Relaxed structures from a DFT study of the Σ7 (111) twist grain boundary in fcc Ir

They can include metastable forms and reference structures, such as a clean host or a free molecule. Learned potentials proposed many of the starting structures, and made any amorphous part.

One form of the boundary (Ir91), relaxed in r2SCAN:
91
Lattice="7.1933 0 0.0006 3.5966 6.2296 0.0044 -2.0462 -0.6417 29.118" pbc="T T T"
Ir 1.536 0.298 1.114
Ir 6.16 1.183 1.119
Ir 3.601 2.075 1.098
Ir 8.22 2.97 1.097
Ir 5.653 3.857 1.122
Ir 3.086 4.743 1.111
Ir 7.713 5.64 1.118
Ir -0.009 -0.003 3.333
Ir 4.617 0.887 3.341
Ir 2.054 1.793 3.311
Ir 6.694 2.672 3.323
Ir 4.107 3.546 3.337
Ir 8.748 4.45 3.343
Ir 6.163 5.35 3.329
Ir 3.042 0.601 5.517
Ir 7.701 1.489 5.517
Ir 5.172 2.362 5.521
Ir 7.182 4.155 5.477
Ir 4.633 5.039 5.475
Ir 2.591 3.261 5.606
Ir 9.231 5.932 5.619
Ir 6.418 1.042 7.844
Ir 1.816 1.897 7.832
Ir 3.885 0.1 7.933
Ir 4.346 2.827 7.933
Ir 2.325 4.584 7.931
Ir 6.933 3.698 7.975
Ir 4.895 5.463 7.972
Ir 5.412 -0.158 10.136
Ir 0.769 0.739 10.105
Ir 3.346 1.608 10.106
Ir 5.904 2.495 10.116
Ir 8.487 3.388 10.116
Ir 3.856 4.301 10.127
Ir 6.438 5.179 10.122
Ir 2.316 0.434 12.331
Ir 7.454 2.211 12.338
Ir 2.831 3.095 12.329
Ir 5.4 3.991 12.33
Ir 7.975 4.877 12.34
Ir 4.885 1.322 12.351
Ir 3.348 5.772 12.35
Ir 3.855 0.132 14.556
Ir 6.424 1.025 14.558
Ir 1.803 1.913 14.562
Ir 4.373 2.804 14.559
Ir 6.944 3.695 14.557
Ir 2.322 4.582 14.56
Ir 4.891 5.475 14.562
Ir 5.398 -0.165 16.768
Ir 0.771 0.73 16.778
Ir 3.346 1.616 16.788
Ir 5.915 2.512 16.789
Ir 1.293 3.396 16.78
Ir 3.861 4.285 16.767
Ir 6.43 5.173 16.788
Ir 2.309 0.428 18.997
Ir 4.89 1.306 18.992
Ir 0.26 2.219 19.002
Ir 2.843 3.112 19.003
Ir 5.4 3.999 19.012
Ir 7.977 4.868 19.014
Ir 3.334 5.765 18.983
Ir 3.852 0.144 21.146
Ir 1.813 1.909 21.144
Ir 6.422 1.023 21.188
Ir 4.401 2.78 21.185
Ir 4.861 5.507 21.186
Ir 6.931 3.71 21.287
Ir 2.328 4.565 21.274
Ir -0.485 -0.325 23.5
Ir 6.156 2.346 23.513
Ir 4.113 0.568 23.643
Ir 1.565 1.452 23.641
Ir 3.574 3.245 23.598
Ir 1.045 4.118 23.601
Ir 5.704 5.006 23.602
Ir 2.583 0.257 25.79
Ir -0.002 1.157 25.775
Ir 4.639 2.061 25.782
Ir 2.052 2.935 25.796
Ir 6.692 3.814 25.808
Ir 4.129 4.72 25.778
Ir 8.755 5.61 25.786
Ir 1.034 -0.033 28.001
Ir 5.66 0.864 28.007
Ir 3.093 1.75 27.997
Ir 0.527 2.637 28.022
Ir 5.145 3.532 28.02
Ir 2.586 4.424 27.999
Ir 7.211 5.309 28.005

One form of the boundary (Ir84), relaxed in r2SCAN:
84
Lattice="7.1933 0 -0.0072 3.5966 6.2296 -0.0053 -0.6371 0.1395 26.9058" pbc="T T T"
Ir 2.287 0.435 -0.001
Ir 6.936 1.335 -0.002
Ir 4.339 2.217 0
Ir 1.798 3.115 0
Ir 6.424 4.005 0
Ir 3.827 4.887 0.002
Ir 8.476 5.787 0.001
Ir 0.77 0.147 2.209
Ir 5.395 1.038 2.211
Ir 2.826 1.928 2.209
Ir 7.452 2.818 2.211
Ir 4.881 3.707 2.209
Ir 9.504 4.599 2.21
Ir 6.934 5.488 2.218
Ir 1.29 1.633 4.432
Ir 5.913 2.523 4.436
Ir 5.388 5.188 4.449
Ir 10.016 6.083 4.429
Ir 3.856 0.749 4.459
Ir 3.339 3.408 4.453
Ir 7.964 4.299 4.455
Ir 0.76 0.153 6.657
Ir 5.406 1.05 6.68
Ir 2.824 1.924 6.686
Ir 7.462 2.808 6.679
Ir 4.884 3.698 6.672
Ir 9.508 4.609 6.666
Ir 6.931 5.491 6.662
Ir 2.29 0.429 8.834
Ir 6.427 4.01 8.805
Ir 3.862 4.883 8.85
Ir 8.469 5.783 8.804
Ir 6.943 1.345 8.946
Ir 4.356 2.211 8.917
Ir 1.83 3.148 8.881
Ir 3.507 3.482 11.145
Ir 4.042 6.163 11.179
Ir 3.043 0.81 11.287
Ir 5.574 1.699 11.265
Ir 8.105 2.57 11.275
Ir 6.098 4.378 11.314
Ir 8.637 5.241 11.288
Ir 2.492 2.31 13.431
Ir 3.023 4.967 13.412
Ir 5.557 5.874 13.445
Ir 4.569 0.488 13.46
Ir 7.103 1.395 13.493
Ir 5.063 3.181 13.453
Ir 7.634 4.052 13.474
Ir 1.489 1.121 15.617
Ir 4.028 1.984 15.591
Ir 2.021 3.791 15.63
Ir 4.552 4.662 15.64
Ir 7.083 5.551 15.618
Ir 6.084 0.199 15.726
Ir 6.619 2.88 15.76
Ir 8.296 3.214 18.024
Ir 5.769 4.15 17.988
Ir 3.183 5.017 17.96
Ir 1.657 0.579 18.101
Ir 6.264 1.479 18.056
Ir 3.699 2.352 18.1
Ir 7.836 5.933 18.071
Ir 3.195 0.871 20.243
Ir 0.618 1.753 20.239
Ir 5.242 2.664 20.233
Ir 2.664 3.554 20.227
Ir 7.301 4.438 20.219
Ir 4.72 5.312 20.225
Ir 9.366 6.209 20.248
Ir 2.161 2.062 22.45
Ir 6.27 5.613 22.446
Ir 0.11 0.278 22.476
Ir 4.737 1.174 22.457
Ir 6.787 2.954 22.453
Ir 4.213 3.839 22.469
Ir 8.836 4.729 22.474
Ir 3.192 0.874 24.687
Ir 0.621 1.763 24.695
Ir 5.244 2.655 24.696
Ir 2.674 3.544 24.694
Ir 7.3 4.433 24.697
Ir 4.731 5.323 24.694
Ir 9.356 6.214 24.696
